Relaxed surfaces of KNdF4 (Pnma)

Miller indices refer to the conventional cell with roughly a = 6.2 Å, b = 3.8 Å, c = 15.5 Å. A slab's termination, or an adsorbate's site, needn't be the most stable one. Unless it was free, the lattice is the bulk crystal's, which may come from another functional.

A (001) slab (16 F, 4 K and 4 Nd atoms), relaxed in r2SCAN:
24
Lattice="3.7402 0 0 0 6.2202 0 0 0 29.6293" pbc="T T F"
K 2.805 4.892 7.936
F 0.935 0.338 8.023
F 2.805 2.467 8.769
Nd 0.935 1.574 9.941
F 2.805 6.219 10.063
F 0.935 3.997 10.309
F 2.805 2.301 11.451
F 0.935 0.051 11.85
Nd 2.805 4.674 11.878
F 0.935 3.756 13.005
F 2.805 5.667 13.958
K 0.935 1.386 14.08
K 0.935 4.497 15.549
F 2.805 2.557 15.671
F 0.935 0.646 16.625
Nd 2.805 1.564 17.751
F 0.935 3.161 17.78
F 2.805 5.411 18.178
F 0.935 0.887 19.321
F 2.805 3.109 19.567
Nd 0.935 4.684 19.688
F 2.805 5.577 20.86
F 0.935 3.448 21.606
K 2.805 1.782 21.693

A (111) slab (64 F, 16 K and 16 Nd atoms), relaxed in r2SCAN:
96
Lattice="7.2581 0 0 1.9274 15.8648 0 0 0 28.1974" pbc="T T F"
F 8.348 11.124 7.954
F 1.703 0.165 8.209
F 4.094 6.009 8.216
F 5.852 0.2 8.329
F 6.741 8.502 8.272
K 1.681 13.55 8.538
K 1.305 5.354 8.762
F 3.539 9.591 8.79
F 1.943 2.838 8.865
F 6.435 13.605 9.186
F 6.586 3.633 9.328
Nd 4.813 7.757 9.338
Nd 5.619 15.674 9.317
Nd 0.2 1.543 9.545
Nd 1.204 9.595 9.515
K 4.032 3.846 9.934
F 2.384 7.526 9.904
K 4.572 11.731 9.892
F 3.9 14.19 10.12
F 4.99 1.461 10.379
F 2.003 11.499 10.562
F 6.74 7.58 10.692
F 2.165 0.902 10.837
F 6.556 10.288 10.753
F 4.495 6.132 11.02
F 8.909 15.551 11.167
F 1.904 5.107 11.353
F 4.313 8.774 11.481
F 6.072 15.118 11.579
F 7.198 2.276 11.784
K 7.223 12.767 11.768
F 1.47 9.001 11.928
K 6.57 4.85 11.957
Nd 2.751 7.009 12.335
F 4.625 12.781 12.447
Nd 3.709 14.899 12.362
F 4.619 3.09 12.628
Nd 5.465 0.954 12.712
Nd 6.41 8.855 12.717
F 7.715 6.87 13.147
K 2.648 11.013 13.107
K 1.99 3.067 13.172
F 1.966 13.562 13.225
F 3.135 0.731 13.475
F 4.829 7.13 13.626
F 7.257 10.808 13.591
F 0.241 0.292 13.839
F 2.575 5.457 14.105
F 4.683 9.76 14.092
F 7.017 14.925 14.359
F 7.259 4.409 14.606
F 2.429 8.087 14.571
F 4.123 14.487 14.722
F 5.293 1.655 14.973
K 5.268 12.15 15.025
K 4.61 4.205 15.09
F 6.802 8.347 15.05
Nd 0.849 6.362 15.481
Nd 1.793 14.263 15.485
F 2.639 12.127 15.57
Nd 3.549 0.318 15.835
F 2.633 2.436 15.75
Nd 4.507 8.208 15.863
K 7.946 10.367 16.241
F 5.788 6.216 16.27
K 7.294 2.45 16.429
F 7.318 12.941 16.413
F 1.187 0.099 16.619
F 2.945 6.444 16.716
F 5.354 10.11 16.845
F 7.535 15.531 17.031
F 2.763 9.085 17.178
F 0.702 4.929 17.444
F 5.093 14.315 17.361
F 7.776 7.637 17.505
F 5.255 3.719 17.635
F 2.269 13.756 17.818
F 3.358 1.027 18.077
K 2.686 3.486 18.305
F 4.875 7.691 18.294
K 3.226 11.371 18.264
Nd 6.054 5.622 18.683
Nd 7.058 13.674 18.652
Nd 2.446 7.46 18.859
F 7.93 11.584 18.869
Nd 3.567 15.408 18.88
F 0.823 1.612 19.011
F 5.315 12.379 19.332
F 3.719 5.627 19.408
K 5.954 9.863 19.435
K 5.577 1.667 19.66
F 7.775 6.715 19.926
F 8.664 15.017 19.869
F 3.164 9.208 19.981
F 5.555 15.052 19.989
F 6.169 4.093 20.243

A (101) slab (32 F, 8 K and 8 Nd atoms), relaxed in r2SCAN:
48
Lattice="3.7402 0 0 0 16.7365 0 0 0 28.3158" pbc="T T F"
F 0.935 8.094 7.997
F 2.805 5.604 8.265
K 2.805 9.804 8.282
F 2.805 12.533 8.746
Nd 0.935 6.412 9.441
F 2.805 7.741 10.032
F 0.935 10.69 10.009
Nd 0.935 12.964 10.198
F 2.805 14.611 10.316
F 2.805 5.003 10.754
K 0.935 2.515 10.925
F 0.935 16.651 11.094
F 2.805 12.226 11.479
K 2.805 9.635 11.726
F 0.935 6.803 11.839
F 0.935 14.21 12.276
Nd 2.805 15.882 12.33
F 2.805 1.489 12.443
F 0.935 4.295 12.709
Nd 2.805 5.728 13.061
F 0.935 10.237 13.533
F 2.805 8.044 13.782
F 0.935 16.444 13.843
K 2.805 12.164 14.015
K 0.935 2.261 14.3
F 0.935 6.381 14.533
F 2.805 14.718 14.473
F 2.805 4.188 14.782
Nd 0.935 8.696 15.255
F 2.805 10.13 15.607
F 0.935 12.936 15.873
F 2.805 0.215 16.04
Nd 0.935 15.279 15.986
F 2.805 7.622 16.477
K 0.935 4.79 16.59
F 0.935 2.198 16.837
F 2.805 14.51 17.222
K 2.805 11.909 17.39
F 0.935 9.422 17.562
F 0.935 16.55 18
Nd 2.805 1.461 18.118
F 2.805 3.735 18.306
F 0.935 6.684 18.284
Nd 2.805 8.013 18.874
F 0.935 1.892 19.57
K 0.935 4.62 20.033
F 0.935 8.82 20.051
F 2.805 6.331 20.318

A (110) slab (64 F, 16 K and 16 Nd atoms), relaxed in r2SCAN:
96
Lattice="7.2581 0 0 0 15.5376 0 0 0 29.2576" pbc="T T F"
F 6.731 14.533 8.054
F 3.795 14.97 8.069
F 0.436 1.351 8.184
F 4.671 2.778 8.312
K 2.003 3.342 8.875
K 5.036 12.763 8.913
Nd 5.479 0.846 8.995
Nd 1.586 14.827 9.078
F 2.475 12.719 9.231
F 2.719 5.811 9.603
F 6.647 8.456 9.641
F 2.474 8.566 9.559
F 2.993 1.035 9.863
F 0.077 4.916 9.915
K 0.796 10.812 10.338
F 0.037 13.35 10.307
K 4.761 4.523 10.448
F 0.102 0.501 10.518
Nd 0.974 6.889 10.56
Nd 4.48 8.643 10.685
F 5.261 10.764 10.653
F 5.249 2.039 11.036
F 4.974 14.886 10.953
F 5.759 6.802 11.393
F 2.156 14.632 11.424
F 2.681 3.052 11.691
F 2.834 9.95 11.826
F 2.941 7.273 11.952
K 3.306 12.445 12.142
Nd 3.489 0.964 12.202
K 0.077 3.153 12.188
Nd 7.082 14.527 12.308
F 0.514 8.388 12.531
F 0.715 5.714 12.592
F 0.747 12.478 12.845
F 1.169 0.901 13.03
F 4.95 8.741 13
F 5.392 4.739 13.259
F 5.329 13.399 13.414
F 5.516 0.527 13.471
K 2.744 4.658 13.799
Nd 6.25 6.81 13.777
K 6.04 10.933 13.829
Nd 2.562 8.767 13.851
F 3.111 14.969 14.234
F 3.324 2.108 14.278
F 3.442 10.821 14.408
F 3.925 6.88 14.55
F 0.216 14.649 14.708
F 0.7 3.052 14.85
F 1.03 7.2 15.024
F 0.817 9.876 14.979
Nd 1.579 0.998 15.407
K 5.359 3.164 15.428
K 1.398 12.427 15.459
Nd 5.149 14.578 15.48
F 6.071 5.63 15.843
F 5.883 8.295 15.787
F 6.007 12.508 15.999
F 2.972 8.67 16.228
F 6.449 0.972 16.257
F 3.395 4.709 16.412
F 3.628 0.619 16.727
F 3.426 13.483 16.666
Nd 4.317 6.759 16.95
K 0.835 4.676 17.115
Nd 0.652 8.733 17.056
K 4.065 10.922 17.07
F 1.2 15.042 17.306
F 1.307 2.181 17.432
F 1.461 10.821 17.567
F 1.985 6.863 17.834
F 5.64 14.571 17.864
F 6.15 9.808 18.221
F 6.426 7.117 18.305
Nd 6.92 0.875 18.573
F 6.139 2.995 18.604
F 4.039 8.269 18.74
Nd 3.167 14.658 18.697
K 6.639 12.292 18.81
K 3.345 3.043 18.919
F 4.104 5.582 18.951
F 4.065 12.685 19.342
F 1.149 8.804 19.394
F 4.753 0.687 19.617
F 1.668 0.797 19.699
F 1.422 13.58 19.655
F 1.666 4.95 20.027
Nd 2.556 7.058 20.18
K 6.364 4.994 20.345
Nd 5.92 8.615 20.263
K 2.138 11.111 20.382
F 6.729 10.547 20.946
F 3.705 9.12 21.073
F 4.669 6.764 21.204
F 0.347 7.201 21.188
